Relaxed surfaces of ZnSO4 (Pnma)

Miller indices refer to the conventional cell with roughly a = 8.6 Å, b = 6.7 Å, c = 4.8 Å. A slab's termination, or an adsorbate's site, needn't be the most stable one. Unless it was free, the lattice is the bulk crystal's, which may come from another functional.

A (011) slab (48 O, 12 S and 12 Zn atoms), relaxed in r2SCAN with the first 30 atoms held:
72
Lattice="8.2027 0 0 0 8.6152 0 0 0 25.7088" pbc="T T F"
O 2.099 5.393 10.848
O 6.201 7.529 10.848
Zn 0 0 10.916
Zn 4.101 4.308 10.916
O 2.002 1.086 10.984
O 6.104 3.222 10.984
O 8.102 5.384 11.82
O 4.001 7.539 11.82
S 1.279 5.845 11.998
S 5.38 7.078 11.998
O 5.331 5.575 12.067
O 1.23 7.348 12.067
O 7.642 1.076 12.464
O 3.541 3.231 12.464
Zn 2.719 0 12.854
Zn 6.82 4.308 12.854
O 1.897 5.384 13.244
O 5.998 7.539 13.244
O 4.208 1.267 13.642
O 0.106 3.041 13.642
S 0.057 1.538 13.711
S 4.159 2.77 13.711
O 1.437 1.076 13.889
O 5.538 3.231 13.889
O 7.537 5.393 14.725
O 3.435 7.529 14.725
Zn 5.437 0 14.793
Zn 1.336 4.308 14.793
O 7.44 1.086 14.861
O 3.338 3.222 14.861
O 4.745 5.472 6.931
O 0.648 7.409 6.931
O 6.669 7.577 7.932
Zn 2.185 8.021 7.918
O 2.576 5.428 8.032
S 4.02 5.81 8.098
S 7.995 6.989 8.078
O 7.939 5.536 8.228
O 3.939 7.39 8.248
O 2.13 1.226 8.546
O 6.149 3.071 8.548
Zn 1.227 4.509 9.157
Zn 5.458 8.484 9.186
O 0.528 7.549 9.295
O 4.627 5.395 9.374
O 6.928 1.196 9.831
S 2.772 1.618 9.823
S 6.823 2.724 9.755
O 2.8 3.102 9.817
O 4.151 1.133 9.916
O 0.038 3.165 9.867
O 5.388 5.441 15.793
O 1.298 7.472 15.842
O 2.611 5.503 15.878
S 6.767 5.926 15.886
O 6.739 7.409 15.892
S 2.715 7.031 15.954
O 4.912 1.087 16.334
O 0.808 3.242 16.414
Zn 4.081 4.177 16.523
Zn 0.109 0.201 16.551
O 7.409 5.533 17.163
O 3.39 7.379 17.161
O 1.6 1.229 17.481
O 5.6 3.083 17.46
S 5.519 1.503 17.611
S 1.544 2.682 17.631
O 6.963 1.121 17.677
O 2.87 3.269 17.777
Zn 7.354 3.714 17.791
O 4.794 1.164 18.777
O 0.688 3.102 18.778

A (110) slab (32 O, 8 S and 8 Zn atoms), relaxed in r2SCAN with the first 22 atoms held:
48
Lattice="4.7626 0 0 0 10.9006 0 0 0 25.1169" pbc="T T F"
O 3.655 6.974 10.584
O 2.605 1.38 10.696
S 2.243 6.617 10.861
O 3.176 9.977 10.93
Zn 2.381 3.404 11.239
Zn 0 8.855 11.239
O 1.587 7.733 11.548
S 2.52 0.192 11.616
O 2.158 5.429 11.782
O 1.107 10.736 11.893
O 0.795 2.825 12.248
O 3.176 0.579 12.869
O 3.488 3.569 13.224
O 4.539 8.876 13.335
S 0.139 3.212 13.5
O 3.968 6.572 13.569
Zn 0 0 13.878
Zn 2.381 5.45 13.878
O 0.795 4.328 14.187
S 4.624 7.688 14.256
O 0.223 2.024 14.421
O 1.274 7.331 14.532
O 0.917 9.323 6.887
O 3.723 10.386 7.867
O 4.455 4.932 8.082
S 0.327 9.849 8.072
O 3.841 2.611 8.23
Zn 2.811 0.995 8.686
O 1.099 0.001 8.789
Zn 4.651 6.707 8.83
S 4.546 3.701 8.945
O 0.185 8.676 9.101
O 1.172 3.33 9.228
O 1.66 6.255 9.571
O 3.882 4.037 10.229
O 1.5 10.268 14.888
O 4.041 8.05 15.546
O 3.553 0.074 15.889
O 2.566 5.629 16.016
S 2.164 10.604 16.172
O 3.481 3.403 16.328
Zn 2.27 7.598 16.287
Zn 0.429 2.409 16.431
O 1.46 0.794 16.887
S 2.709 4.456 17.045
O 2.073 9.373 17.035
O 1.342 3.919 17.25
O 3.298 4.982 18.23

A (021) slab (64 O, 16 S and 16 Zn atoms), relaxed in r2SCAN with the first 44 atoms held:
96
Lattice="8.6152 0 0 0 11.6333 0 0 0 26.4309" pbc="T T F"
O 3.041 4.642 11.037
O 3.231 1.012 11.071
S 1.538 4.712 11.085
Zn 0 1.917 11.165
Zn 0 7.734 11.165
S 7.078 10.756 11.244
O 5.384 2.822 11.258
O 5.575 10.825 11.293
O 1.076 3.47 11.713
O 5.393 5.732 11.8
O 1.086 5.869 11.896
O 5.384 8.13 11.984
O 1.267 0.776 12.404
O 1.076 8.778 12.438
S 2.77 0.845 12.452
Zn 4.308 3.867 12.532
Zn 4.308 9.683 12.532
S 5.845 6.889 12.612
O 7.539 10.588 12.626
O 7.348 6.958 12.66
O 3.231 11.237 13.08
O 7.529 1.865 13.168
O 3.222 2.002 13.263
O 7.539 4.263 13.351
O 3.231 4.912 13.805
O 3.041 8.542 13.771
S 1.538 8.611 13.819
Zn 0 0 13.899
Zn 0 5.817 13.899
S 7.078 3.022 13.979
O 5.575 3.091 14.027
O 5.384 6.722 13.993
O 1.076 7.37 14.447
O 5.393 9.631 14.535
O 1.086 9.768 14.63
O 5.384 0.396 14.718
O 1.267 4.675 15.138
O 1.076 1.045 15.172
S 2.77 4.745 15.186
Zn 4.308 1.95 15.266
Zn 4.308 7.766 15.266
S 5.845 10.788 15.346
O 7.539 2.855 15.36
O 7.348 10.858 15.394
O 1.086 1.526 6.779
O 7.769 5.476 7.807
O 7.753 7.91 7.874
S 1.193 0.882 8.052
O 3.167 8.825 8.115
O 0.219 11.371 8.169
O 2.543 0.356 8.35
O 5.755 6.674 8.464
S 7.23 6.673 8.511
Zn 8.502 3.788 8.607
Zn 8.598 9.549 8.637
O 0.822 1.935 9.118
O 5.034 3.983 9.143
O 5.236 1.565 9.177
S 2.86 8.603 9.491
Zn 3.978 11.606 9.644
O 7.149 2.958 9.735
O 1.103 4.857 9.69
O 1.341 8.583 9.698
S 5.643 2.822 9.816
Zn 4.573 5.819 9.854
O 7.628 6.618 9.941
O 3.319 7.325 10.074
O 7.511 9.57 10.431
O 3.4 9.731 10.354
O 7.591 0.332 10.611
O 3.283 3.535 15.82
O 3.204 5.93 16
O 7.708 5.769 16.077
O 7.626 8.175 16.357
O 3.321 8.882 16.49
S 1.336 1.045 16.615
Zn 0.265 9.681 16.577
O 2.842 0.909 16.696
O 5.649 6.917 16.733
O 5.411 10.643 16.741
Zn 8.286 3.894 16.787
S 7.167 6.897 16.939
O 5.13 1.932 17.313
O 0.928 2.302 17.254
O 0.726 11.518 17.288
Zn 4.195 0.079 17.824
Zn 4.291 5.951 17.794
S 2.923 8.827 17.92
O 1.447 8.826 17.967
O 6.851 3.511 18.081
O 4.527 4.129 18.262
O 7.474 6.676 18.316
S 5.501 2.985 18.379
O 3.445 7.59 18.557
O 3.462 10.024 18.624
O 5.394 2.341 19.652

A (111) slab (48 O, 12 S and 12 Zn atoms), relaxed in r2SCAN with the first 28 atoms held:
72
Lattice="8.2027 0 0 2.7653 9.4476 0 0 0 24.5479" pbc="T T F"
O 8.763 7.51 10.42
Zn 4.101 3.928 10.506
Zn 5.484 8.652 10.506
O 7.642 0.346 10.592
O 2.099 4.946 10.89
O 3.541 2.311 11.477
O 4.208 0.036 11.744
O 8.102 4.538 11.772
O 6.201 6.894 11.766
S 8.26 0.255 11.918
O 4.202 9.209 11.891
O 5.331 4.611 12.076
S 9.482 4.886 12.124
Zn 6.82 3.132 12.274
Zn 8.203 7.856 12.274
S 4.159 1.379 12.424
O 8.309 1.654 12.472
S 5.38 6.01 12.63
O 4.001 6.504 12.657
O 5.538 1.726 12.776
O 9.432 6.228 12.804
O 10.205 8.818 12.782
O 1.897 3.954 13.071
O 3.338 1.319 13.658
Zn 1.336 2.337 14.042
O 5.998 5.919 13.956
Zn 2.719 7.06 14.042
O 7.642 8.202 14.128
O 1.549 2.197 7.098
O 4.818 6.683 7.381
O 3.816 1.518 7.508
O 6.267 3.788 7.823
Zn 5.327 0.635 8.035
S 2.533 1.992 8.113
O 2.616 6.122 8.223
O 9.083 8.422 8.196
O 7.031 1.537 8.287
O 8.054 6.22 8.524
S 4.016 6.507 8.541
Zn 0.212 0.121 8.805
S 6.891 3.008 8.832
O 2.841 3.252 8.869
Zn 9.559 4.821 8.932
O 2.062 0.943 9.104
S 8.191 7.557 9.074
O 6.901 8.323 9.087
O 8.26 3.376 9.228
O 3.907 7.874 9.303
O 4.583 5.59 9.559
O 6.061 2.886 10.086
O 7.689 3.29 14.496
O 3.299 5.351 14.99
O 0.879 0.585 15.069
O 5.479 2.93 15.309
O 9.667 7.76 15.432
O 4.446 7.79 15.477
S 8.221 8.128 15.477
Zn 4.079 1.61 15.579
O 2.659 3.058 15.642
S 6.832 3.36 15.722
Zn 5.2 5.818 15.811
O 5.546 0.168 15.973
S 4.351 9.149 16.073
S 2.786 4.506 16.163
O 6.765 4.707 16.282
O 2.893 0.232 16.428
O 7.434 7.36 16.384
Zn 7.34 0.561 16.503
O 1.513 4.936 16.633
O 7.391 2.455 16.759
O 3.927 4.581 17.1
O 3.454 9.121 17.259
